Relaxed structures from a DFT study of Pd on Ti's site in TiN (Fm-3m)

They can include metastable forms and reference structures, such as a clean host or a free molecule. Learned potentials proposed many of the starting structures, and made any amorphous part.

A periodic cell (N64PdTi63), relaxed in PBEsol:
128
Lattice="0 8.4076 8.4076 8.4076 0 8.4076 8.4076 8.4076 0" pbc="T T T"
Ti 6.318 6.318 0
N 2.106 2.103 2.101
N 4.205 4.205 2.1
Ti 4.217 6.307 2.101
N 6.312 6.314 2.094
Ti 8.403 6.324 2.085
Ti 6.319 8.409 2.091
N 8.452 8.41 2.242
N 4.205 2.102 4.203
Ti 0.015 4.206 4.203
N 2.102 4.205 4.203
Ti 4.19 4.205 4.203
N 6.309 4.205 4.203
N 4.205 6.308 4.204
Ti 6.311 6.314 4.197
N 8.409 6.308 4.199
Ti 10.507 6.316 4.203
N 6.306 8.409 4.2
N 10.511 8.409 4.205
Ti 12.592 8.409 4.197
Ti 6.312 10.504 4.197
N 8.409 10.511 4.199
Ti 10.507 10.503 4.203
Ti 8.429 8.409 4.268
Ti 6.318 0.001 6.315
Ti 4.218 2.104 6.306
N 6.312 2.096 6.312
Ti 8.403 2.087 6.322
N 4.205 4.206 6.306
Ti 6.311 4.199 6.312
N 8.409 4.201 6.306
Ti 10.507 4.205 6.313
N 2.106 6.308 6.306
Ti 4.22 6.307 6.306
N 6.307 6.306 6.304
Ti 8.394 6.299 6.297
N 10.509 6.306 6.304
Ti 2.095 8.409 6.329
N 4.204 8.409 6.307
Ti 6.298 8.409 6.307
N 8.401 8.409 6.329
Ti 10.505 8.409 6.303
N 12.61 8.409 6.299
Ti 4.22 10.511 6.306
N 6.307 10.512 6.304
Ti 8.394 10.52 6.297
N 10.509 10.513 6.304
Ti 6.311 12.619 6.312
N 8.409 12.618 6.306
Ti 10.507 12.613 6.314
Ti 6.319 2.092 8.407
N 8.452 2.244 8.408
N 6.306 4.202 8.407
N 10.511 4.206 8.407
Ti 12.592 4.199 8.407
Ti 8.428 4.27 8.407
Ti 2.095 6.331 8.407
N 4.204 6.309 8.407
Ti 6.298 6.31 8.407
N 8.401 6.331 8.407
Ti 10.505 6.305 8.407
N 12.61 6.301 8.407
N 2.202 8.409 8.407
Ti 4.254 8.409 8.407
N 6.333 8.409 8.407
Ti 8.427 8.409 8.407
N 10.476 8.409 8.407
Ti 12.495 8.409 8.407
N 14.473 8.409 8.407
Pd 16.446 8.406 8.404
Ti 2.094 10.487 8.407
N 4.204 10.509 8.407
Ti 6.298 10.509 8.407
N 8.401 10.488 8.407
Ti 10.505 10.513 8.407
N 12.61 10.517 8.407
Ti 8.428 12.548 8.407
N 6.306 12.617 8.407
N 10.511 12.612 8.407
Ti 12.592 12.619 8.407
N 8.452 14.574 8.407
Ti 6.312 4.199 10.502
N 8.409 4.201 10.509
Ti 10.507 4.205 10.501
Ti 4.22 6.307 10.509
N 6.307 6.306 10.51
Ti 8.394 6.299 10.517
N 10.509 6.306 10.511
Ti 2.095 8.409 10.486
N 4.204 8.409 10.507
Ti 6.298 8.409 10.507
N 8.401 8.409 10.485
Ti 10.505 8.409 10.511
N 12.61 8.409 10.515
Ti 4.22 10.511 10.509
N 6.307 10.512 10.51
Ti 8.394 10.52 10.517
N 10.509 10.513 10.511
Ti 12.625 10.511 10.509
N 14.72 10.504 10.502
Ti 16.811 10.495 10.492
Ti 6.312 12.619 10.503
N 8.409 12.618 10.509
Ti 10.507 12.613 10.501
N 12.612 12.613 10.508
N 10.514 14.715 10.509
Ti 8.428 8.409 12.546
Ti 6.311 6.314 12.617
N 8.409 6.308 12.616
Ti 10.507 6.316 12.611
N 6.306 8.409 12.615
N 10.511 8.409 12.61
Ti 12.592 8.409 12.617
Ti 6.312 10.504 12.617
N 8.409 10.511 12.616
Ti 10.507 10.502 12.611
N 12.612 10.51 12.611
Ti 8.423 12.613 12.611
N 10.51 12.613 12.611
Ti 12.598 12.613 12.611
N 14.717 12.613 12.611
N 12.612 14.716 12.61
N 8.452 8.41 14.571
N 10.514 10.511 14.713
N 12.612 12.612 14.714
Ti 12.625 14.715 14.713
N 14.72 14.722 14.72
Ti 16.811 14.731 14.73
